Relaxed surfaces of CoAl2O4 (Fd-3m)

Miller indices refer to the conventional cell with roughly a = 8.1 Å. A slab's termination, or an adsorbate's site, needn't be the most stable one. Unless it was free, the lattice is the bulk crystal's, which may come from another functional.

A (110) slab (16 Al, 8 Co and 32 O atoms), relaxed in r2SCAN+rVV10:
56
Lattice="5.7118 0 0 0 8.0776 0 0 0 25.4435" pbc="T T F"
O 4.238 3.976 7.165
O 5.27 0.589 7.278
Al 4.655 2.227 7.282
O 0.594 2.804 7.732
Co 1.308 1.115 8.28
Co 4.423 7.243 8.273
Al 0.019 4.324 8.43
O 0.221 6.04 8.438
O 3.218 2.107 8.457
Al 3.065 4.217 8.506
O 2.958 6.014 8.535
O 1.569 4.26 9.589
O 4.452 3.881 9.735
Al 1.543 6.225 9.677
O 1.46 0.039 9.943
O 4.293 0.214 10.048
Al 4.149 2.064 10.041
Al 0.016 0.068 11.249
Co 1.385 3.158 11.209
O 0.211 6.264 11.208
Al 2.863 0.062 11.289
O 5.543 1.98 11.285
Co 4.329 5.163 11.28
O 2.724 6.271 11.265
O 2.961 1.987 11.379
O 1.43 8.039 12.524
O 4.294 0.195 12.567
Al 1.435 6.118 12.613
Al 4.291 2.079 12.782
O 1.438 4.234 12.828
O 4.286 4 12.871
O 0.105 6.026 14.016
Co 1.473 1.124 14.115
O 5.58 2.232 14.131
Al 0.007 4.101 14.106
Al 2.872 4.107 14.146
O 2.687 6.019 14.11
O 3.067 2.226 14.187
Co 4.241 7.197 14.186
O 1.437 4.253 15.347
Al 1.294 6.103 15.354
O 4.316 4.078 15.453
Al 4.399 2.186 15.718
O 1.596 7.92 15.66
O 4.425 0.221 15.806
Al 0.209 0.179 16.889
O 0.102 1.975 16.86
O 0.362 6.146 16.938
Al 2.875 0.285 16.966
O 3.077 2.001 16.958
Co 1.567 3.205 17.122
Co 4.164 5.154 17.115
O 3.449 6.843 17.664
O 2.414 4.628 18.118
Al 1.799 6.265 18.113
O 1.382 8.015 18.231

A (110) slab (24 Al, 12 Co and 48 O atoms), relaxed in r2SCAN+rVV10 with the first 34 atoms held:
84
Lattice="5.7118 0 0 0 8.0776 0 0 0 31.1553" pbc="T T F"
O 4.284 0.116 12.558
O 1.428 7.962 12.558
Al 4.284 2.019 12.722
Al 1.428 6.058 12.722
O 4.284 3.923 12.886
O 1.428 4.155 12.886
Co 1.428 1.01 14.15
O 3.02 2.135 14.15
O 5.548 2.135 14.15
Al 0 4.039 14.15
Al 2.856 4.039 14.15
O 0.164 5.942 14.15
O 2.692 5.942 14.15
Co 4.284 7.068 14.15
O 4.284 3.923 15.414
O 1.428 4.155 15.414
Al 4.284 2.019 15.578
Al 1.428 6.058 15.578
O 4.284 0.116 15.742
O 1.428 7.962 15.742
Al 0 0 17.006
Al 2.856 0 17.006
O 3.02 1.903 17.006
O 5.548 1.903 17.006
Co 1.428 3.029 17.006
Co 4.284 5.049 17.006
O 0.164 6.174 17.006
O 2.692 6.174 17.006
O 4.284 0.116 18.27
O 1.428 7.962 18.27
Al 4.284 2.019 18.434
Al 1.428 6.058 18.434
O 4.284 3.923 18.597
O 1.428 4.155 18.597
O 4.231 3.895 7.183
O 5.259 0.5 7.288
Al 4.645 2.142 7.29
O 0.578 2.712 7.763
Co 1.29 1.016 8.299
Co 4.411 7.154 8.29
O 3.205 2.014 8.456
Al 3.054 4.135 8.526
Al 0.007 4.235 8.46
O 0.206 5.952 8.489
O 2.942 5.929 8.567
O 1.56 4.169 9.617
Al 1.533 6.127 9.729
O 4.435 3.792 9.752
Al 4.14 1.967 10.029
O 1.447 8.023 9.971
O 4.285 0.122 10.056
O 5.539 1.9 11.281
Co 1.379 3.092 11.252
Co 4.315 5.087 11.294
O 0.203 6.176 11.277
O 2.704 6.181 11.309
Al 2.853 8.047 11.308
Al 0.009 8.053 11.27
O 2.951 1.908 11.367
O 5.56 2.142 19.847
Al 5.708 4.009 19.848
O 0.096 5.947 19.788
Co 1.459 1.048 19.861
O 3.059 2.137 19.878
Al 2.864 4.014 19.885
O 2.683 5.939 19.875
Co 4.235 7.131 19.904
O 1.429 4.161 21.099
Al 1.284 6.006 21.126
O 4.302 3.984 21.184
Al 4.389 2.088 21.426
O 1.58 7.83 21.403
O 4.416 0.13 21.538
Al 0.198 0.096 22.63
O 0.086 1.89 22.588
Al 2.863 0.196 22.695
O 3.062 1.913 22.666
O 0.349 6.053 22.7
Co 1.555 3.115 22.866
Co 4.146 5.055 22.856
O 3.434 6.751 23.392
O 2.403 4.539 23.868
Al 1.789 6.181 23.865
O 1.375 7.934 23.972
